Relaxed crystal structures

CsScH2As2O8 (P21/c), relaxed in r2SCAN+rVV10:
{"group": "P2_1/c", "cell": {"a": 5.529, "b": 9.299, "c": 14.938, "beta": 96.01}, "sites": [["Cs", "4e", 0.2341, 0.002, 0.3943], ["Sc", "4e", 0.2443, 0.0361, 0.8464], ["H", "4e", 0.2429, 0.7077, 0.5353], ["H", "4e", 0.3283, 0.1898, 0.6735], ["As", "4e", 0.2133, 0.1514, 0.0598], ["As", "4e", 0.2807, 0.7483, 0.1878], ["O", "4e", 0.0763, 0.6305, 0.7126], ["O", "4e", 0.0784, 0.616, 0.4246], ["O", "4e", 0.2282, 0.5875, 0.2308], ["O", "4e", 0.2405, 0.182, 0.9516], ["O", "4e", 0.2586, 0.7059, 0.0731], ["O", "4e", 0.2814, 0.1803, 0.6071], ["O", "4e", 0.4085, 0.0301, 0.1063], ["O", "4e", 0.4315, 0.2002, 0.7799]]}

ScAsO4·2H2O (P21/c), relaxed in r2SCAN+rVV10:
{"group": "P2_1/n", "cell": {"a": 5.532, "b": 10.345, "c": 9.066, "beta": 93.11}, "sites": [["Sc", "4e", 0.4171, 0.3112, 0.3056], ["As", "4e", 0.9098, 0.1337, 0.1833], ["O", "4e", 0.1908, 0.156, 0.2597], ["O", "4e", 0.8699, 0.2184, 0.0253], ["O", "4e", 0.7109, 0.1898, 0.3029], ["O", "4e", 0.8653, 0.9744, 0.1542], ["O", "4e", 0.1023, 0.4316, 0.2735], ["O", "4e", 0.458, 0.3489, 0.0729], ["H", "4e", 0.1504, 0.5218, 0.2523], ["H", "4e", 0.9363, 0.4347, 0.3069], ["H", "4e", 0.3393, 0.3405, 0.9892], ["H", "4e", 0.6117, 0.3159, 0.038]]}

Sc(OH)3 (R-3), relaxed in r2SCAN+rVV10:
{"group": "R-3", "cell": {"a": 11.114, "c": 6.72}, "sites": [["Sc", "3b", 0, 0, 0.5], ["Sc", "9d", 0.5, 0, 0.5], ["O", "18f", 0.161, 0.0098, 0.3204], ["O", "18f", 0.0513, 0.7766, 0.0994], ["H", "18f", 0.117, 0.9262, 0.2344], ["H", "18f", 0.091, 0.7325, 0.1835]]}

BeScSiO4(OH) (P21/c), relaxed in r2SCAN+rVV10:
{"group": "P2_1/a", "cell": {"a": 4.924, "b": 14.743, "c": 4.889, "beta": 99.9}, "sites": [["Sc", "4e", 0.2478, 0.4358, 0.9555], ["Be", "4e", 0.1824, 0.2956, 0.4581], ["Si", "4e", 0.1839, 0.1037, 0.5312], ["O", "4e", 0.3595, 0.0355, 0.755], ["O", "4e", 0.387, 0.3715, 0.6241], ["O", "4e", 0.3585, 0.1991, 0.5329], ["O", "4e", 0.1205, 0.0589, 0.2237], ["O", "4e", 0.1557, 0.3134, 0.1274], ["H", "4e", 0.0017, 0.2798, 1.0258]]}

Be2ScAlSi2O8(OH)2 (Pc), no spin, relaxed in r2SCAN+rVV10:
{"group": "Pc", "cell": {"a": 4.728, "b": 14.493, "c": 4.867, "beta": 100.05}, "sites": [["Sc", "2a", 0.9555, 0.1899, 0.2478], ["Al", "2a", 0.0405, 0.31, 0.752], ["Be", "2a", 0.4511, 0.0449, 0.1862], ["Be", "2a", 0.538, 0.4487, 0.8276], ["Si", "2a", 0.5282, 0.8491, 0.1899], ["Si", "2a", 0.4623, 0.6454, 0.8258], ["O", "2a", 0.7591, 0.7782, 0.3598], ["O", "2a", 0.2437, 0.7113, 0.6159], ["O", "2a", 0.6131, 0.124, 0.3882], ["O", "2a", 0.3419, 0.3749, 0.6189], ["O", "2a", 0.5319, 0.9466, 0.3635], ["O", "2a", 0.4728, 0.5475, 0.6576], ["O", "2a", 0.2126, 0.8018, 0.1317], ["O", "2a", 0.7828, 0.6899, 0.9074], ["O", "2a", 0.1123, 0.0614, 0.1621], ["O", "2a", 0.872, 0.4189, 0.8485], ["H", "2a", 0.0028, 0.0272, 0.0084], ["H", "2a", 0.9948, 0.4541, 0.9905]]}

ScAl(OH)6 (R-3), relaxed in r2SCAN+rVV10:
{"group": "R-3", "cell": {"a": 10.698, "c": 12.963}, "sites": [["Sc", "3a", 0, 0, 0], ["Sc", "9e", 0.5, 0, 0], ["Al", "3b", 0, 0, 0.5], ["Al", "9d", 0.5, 0, 0.5], ["O", "18f", 0.8308, 0.9793, 0.9044], ["O", "18f", 0.8471, 0.9883, 0.416], ["O", "18f", 0.9625, 0.23, 0.7987], ["O", "18f", 0.9425, 0.2192, 0.2911], ["H", "18f", 0.8809, 0.0665, 0.861], ["H", "18f", 0.8897, 0.072, 0.3688], ["H", "18f", 0.9179, 0.2733, 0.8415], ["H", "18f", 0.9034, 0.2651, 0.3365]]}

BeSc(OH)5 (Cc), relaxed in r2SCAN+rVV10:
{"group": "Cc", "cell": {"a": 6.9, "b": 8.295, "c": 7.584, "beta": 115.78}, "sites": [["Sc", "4a", 0, 0.4977, 0], ["Be", "4a", 0, 0.167, 0.2514], ["O", "4a", 0.1803, 0.0701, 0.4373], ["O", "4a", 0.8245, 0.0461, 0.0944], ["O", "4a", 0.1063, 0.2621, 0.1251], ["O", "4a", 0.8728, 0.2943, 0.3269], ["O", "4a", 0.0051, 0.6165, 0.249], ["H", "4a", 0.2093, 0.1244, 0.5602], ["H", "4a", 0.8896, 0.9732, 0.0366], ["H", "4a", 0.0714, 0.1932, 0.0122], ["H", "4a", 0.739, 0.2448, 0.3165], ["H", "4a", 0.8772, 0.6867, 0.2048]]}

ScSi2O4(OH)3 (P1), relaxed in r2SCAN+rVV10:
{"group": "P1", "cell": {"a": 5.222, "b": 5.209, "c": 7.439, "alpha": 115.14, "beta": 67.81, "gamma": 119.34}, "sites": [["Sc", "1a", 0, 0, 0], ["Si", "1a", 0.6334, 0.5128, 0.2622], ["Si", "1a", 0.4391, 0.5927, 0.7377], ["O", "1a", 0.3923, 0.1959, 0.1337], ["O", "1a", 0.9473, 0.442, 0.1678], ["O", "1a", 0.7043, 0.8135, 0.2155], ["O", "1a", 0.705, 0.8903, 0.8395], ["O", "1a", 0.1279, 0.6383, 0.8488], ["O", "1a", 0.3883, 0.2792, 0.783], ["O", "1a", 0.514, 0.5232, 0.4957], ["H", "1a", 0.5079, 1.0698, 0.0257], ["H", "1a", 0.0569, 0.5442, 0.0578], ["H", "1a", 0.5733, 0.2545, 0.7546]]}

KScSi2O5(OH)2 (P21), relaxed in r2SCAN+rVV10:
{"group": "P2_1", "cell": {"a": 5.364, "b": 12.93, "c": 5.284, "beta": 120.71}, "sites": [["K", "2a", 0.3495, 0.25, 0.6853], ["Sc", "2a", -0.008, 0.0011, 0.0152], ["Si", "2a", 0.7067, 0.1284, 0.3673], ["Si", "2a", 0.3341, 0.8741, 0.6461], ["O", "2a", 0.4069, 0.0739, 0.0922], ["O", "2a", 0.97, 0.0833, 0.3345], ["O", "2a", 0.7544, 0.1077, 0.6855], ["O", "2a", 0.6223, 0.9231, 0.9169], ["O", "2a", 0.0523, 0.9214, 0.6679], ["O", "2a", 0.269, 0.8937, 0.3206], ["O", "2a", 0.6622, 0.2509, 0.2841], ["H", "2a", 0.4775, 0.0163, 0.0169], ["H", "2a", -0.0039, 0.9824, 0.5314]]}

CsScSi2O5(OH)2 (P21), relaxed in r2SCAN+rVV10:
{"group": "P2_1", "cell": {"a": 5.632, "b": 12.904, "c": 5.435, "beta": 119.99}, "sites": [["Cs", "2a", 0.3298, 0.25, 0.6702], ["Sc", "2a", 0.975, -0.0044, 0.0064], ["Si", "2a", 0.7059, 0.1242, 0.3699], ["Si", "2a", 0.3314, 0.8726, 0.6366], ["O", "2a", 0.4062, 0.0728, 0.1213], ["O", "2a", 0.9342, 0.0747, 0.308], ["O", "2a", 0.7768, 0.1028, 0.6873], ["O", "2a", 0.623, 0.9162, 0.8758], ["O", "2a", 0.0916, 0.9275, 0.6948], ["O", "2a", 0.2343, 0.8924, 0.3106], ["O", "2a", 0.6746, 0.2484, 0.3015], ["H", "2a", 0.4534, 0.0182, 0.0277], ["H", "2a", 0.0193, 0.9844, 0.5483]]}

ScSi2O5(OH) (P-1), relaxed in r2SCAN+rVV10:
{"group": "P-1", "cell": {"a": 5.329, "b": 5.323, "c": 9.527, "alpha": 94.66, "beta": 93.42, "gamma": 120.06}, "sites": [["Sc", "2i", 0.3338, 0.6669, 0], ["Si", "2i", 0.7335, 0.7274, 0.3021], ["Si", "2i", 0.4124, 0.067, 0.3028], ["O", "2i", 0.6681, 0.6696, 0.129], ["O", "2i", 0.3947, 0.0321, 0.1295], ["O", "2i", 0.0275, 0.3745, 0.1156], ["O", "2i", 0.5998, 0.4138, 0.3619], ["O", "2i", 0.5753, 0.9013, 0.362], ["O", "2i", 0.0834, 0.9263, 0.3469], ["H", "2i", 0.0308, 0.1994, 0.1317]]}

YSc(OH)6 (R-3), relaxed in r2SCAN+rVV10:
{"group": "R-3", "cell": {"a": 11.449, "c": 13.832}, "sites": [["Y", "3a", 0, 0, 0], ["Y", "9e", 0.5, 0, 0], ["Sc", "3b", 0, 0, 0.5], ["Sc", "9d", 0.5, 0, 0.5], ["O", "18f", 0.8331, 0.9906, 0.9058], ["O", "18f", 0.8452, 0.9972, 0.4141], ["O", "18f", 0.9535, 0.2253, 0.8055], ["O", "18f", 0.9397, 0.2188, 0.2993], ["H", "18f", 0.8777, 0.0736, 0.8662], ["H", "18f", 0.8852, 0.0775, 0.3718], ["H", "18f", 0.9137, 0.2675, 0.8456], ["H", "18f", 0.9024, 0.2618, 0.3411]]}

ScAl(OH)6 (R-3), relaxed in PBE0:
{"group": "R-3", "cell": {"a": 10.746, "c": 13.034}, "sites": [["Sc", "3a", 0, 0, 0], ["Sc", "9e", 0.5, 0, 0], ["Al", "3b", 0, 0, 0.5], ["Al", "9d", 0.5, 0, 0.5], ["O", "18f", 0.8309, 0.9783, 0.9046], ["O", "18f", 0.8472, 0.9872, 0.4158], ["O", "18f", 0.9629, 0.2303, 0.7979], ["O", "18f", 0.9435, 0.2198, 0.2902], ["H", "18f", 0.8801, 0.0642, 0.8613], ["H", "18f", 0.8901, 0.07, 0.3693], ["H", "18f", 0.9196, 0.2732, 0.8407], ["H", "18f", 0.9042, 0.2645, 0.3349]]}

ScAsO4·H2O (C2/c), relaxed in r2SCAN+rVV10:
{"group": "C2/c", "cell": {"a": 6.846, "b": 8.342, "c": 7.841, "beta": 116.58}, "sites": [["Sc", "4b", 0, 0.5, 0], ["As", "4e", 0, 0.1736, 0.25], ["O", "8f", 0.1889, 0.0625, 0.4221], ["O", "8f", 0.1293, 0.2915, 0.1561], ["O", "4e", 0, 0.6388, 0.25], ["H", "8f", 0.1335, 0.7105, 0.2942]]}

ScAl(OH)6 (P21), relaxed in r2SCAN+rVV10:
{"group": "P2_1", "cell": {"a": 5.226, "b": 5.372, "c": 7.552, "beta": 90.12}, "sites": [["Sc", "2a", 0.7522, 0.5, 0.7489], ["Al", "2a", 0.7496, 0.4991, 0.25], ["O", "2a", 0.8784, 0.4784, 0.0147], ["O", "2a", 0.6219, 0.5269, 0.4858], ["O", "2a", 0.4135, 0.311, 0.8144], ["O", "2a", 0.4334, 0.3388, 0.1868], ["O", "2a", 0.0559, 0.6636, 0.3193], ["O", "2a", 0.0993, 0.6842, 0.6944], ["H", "2a", 1.0015, 0.6142, 0.0066], ["H", "2a", 0.4953, 0.3938, 0.4884], ["H", "2a", 0.4021, 0.3257, 0.9441], ["H", "2a", 0.3022, 0.462, 0.2179], ["H", "2a", 0.0797, 0.6536, 0.4482], ["H", "2a", 0.2199, 0.5511, 0.7276]]}

ScAl(OH)6 (Pc), relaxed in r2SCAN+rVV10:
{"group": "Pn", "cell": {"a": 9.103, "b": 5.344, "c": 9.691, "beta": 96.09}, "sites": [["Sc", "2a", 0.1679, 0.2899, 0.9977], ["Sc", "2a", 0.6595, 0.7042, -0.0044], ["Al", "2a", 0.8327, 0.1965, 0.0001], ["Al", "2a", 0.3291, 0.7812, 0.9926], ["O", "2a", 0.1768, 0.9582, 0.8805], ["O", "2a", 0.831, 0.493, 0.1122], ["O", "2a", 0.6674, 0.3515, 0.8919], ["O", "2a", 0.3414, 0.0781, 0.1044], ["O", "2a", 0.4799, 0.8897, 0.8871], ["O", "2a", 0.4841, 0.622, 0.1048], ["O", "2a", 0.9595, 0.3712, 0.886], ["O", "2a", 0.0118, 0.1005, 0.1078], ["O", "2a", 0.2915, 0.4965, 0.8824], ["O", "2a", 0.7134, 0.0218, 0.1085], ["O", "2a", 0.8243, 0.8974, 0.891], ["O", "2a", 0.1812, 0.6373, 0.1021], ["H", "2a", 0.0812, 0.8778, 0.8686], ["H", "2a", 0.9267, 0.5715, 0.1296], ["H", "2a", 0.5809, 0.2442, 0.8902], ["H", "2a", 0.4355, 0.1623, 0.1036], ["H", "2a", 0.4717, 0.8844, 0.7857], ["H", "2a", 0.4816, 0.6435, 0.2048], ["H", "2a", 0.929, 0.5452, 0.8788], ["H", "2a", 0.0435, 0.9268, 0.1071], ["H", "2a", 0.3002, 0.5078, 0.7825], ["H", "2a", 0.7114, 0.0375, 0.209], ["H", "2a", 0.8196, 0.9225, 0.7905], ["H", "2a", 0.1961, 0.6441, 0.2037]]}

ScAl(OH)6 (R3), relaxed in r2SCAN+rVV10:
{"group": "R3", "cell": {"a": 10.653, "c": 13.064}, "sites": [["Sc", "3a", 0, 0, 0], ["Sc", "9b", 0.4983, -0.0024, 0.0051], ["Al", "3a", 0, 0, 0.5098], ["Al", "9b", 0.5016, 0.0022, 0.5052], ["O", "9b", 0.8278, 0.9795, 0.9077], ["O", "9b", 0.9645, 0.2336, 0.8053], ["O", "9b", 0.82, 0.345, 0.9276], ["O", "9b", 0.7209, 0.1105, 0.0476], ["O", "9b", 0.1716, 0.0181, 0.0914], ["O", "9b", 0.035, 0.78, 0.2076], ["O", "9b", 0.1796, 0.6579, 0.0954], ["O", "9b", 0.2797, 0.8801, 0.9604], ["H", "9b", 0.8778, 0.0677, 0.8651], ["H", "9b", 0.9178, 0.2748, 0.8478], ["H", "9b", 0.7766, 0.2601, 0.974], ["H", "9b", 0.7627, 0.0664, 1.0032], ["H", "9b", 0.0806, 0.8709, 0.1674], ["H", "9b", 0.2148, 0.974, 0.0482], ["H", "9b", 0.2415, 0.7924, 0.0037], ["H", "9b", 0.1323, 0.7001, 0.1362]]}
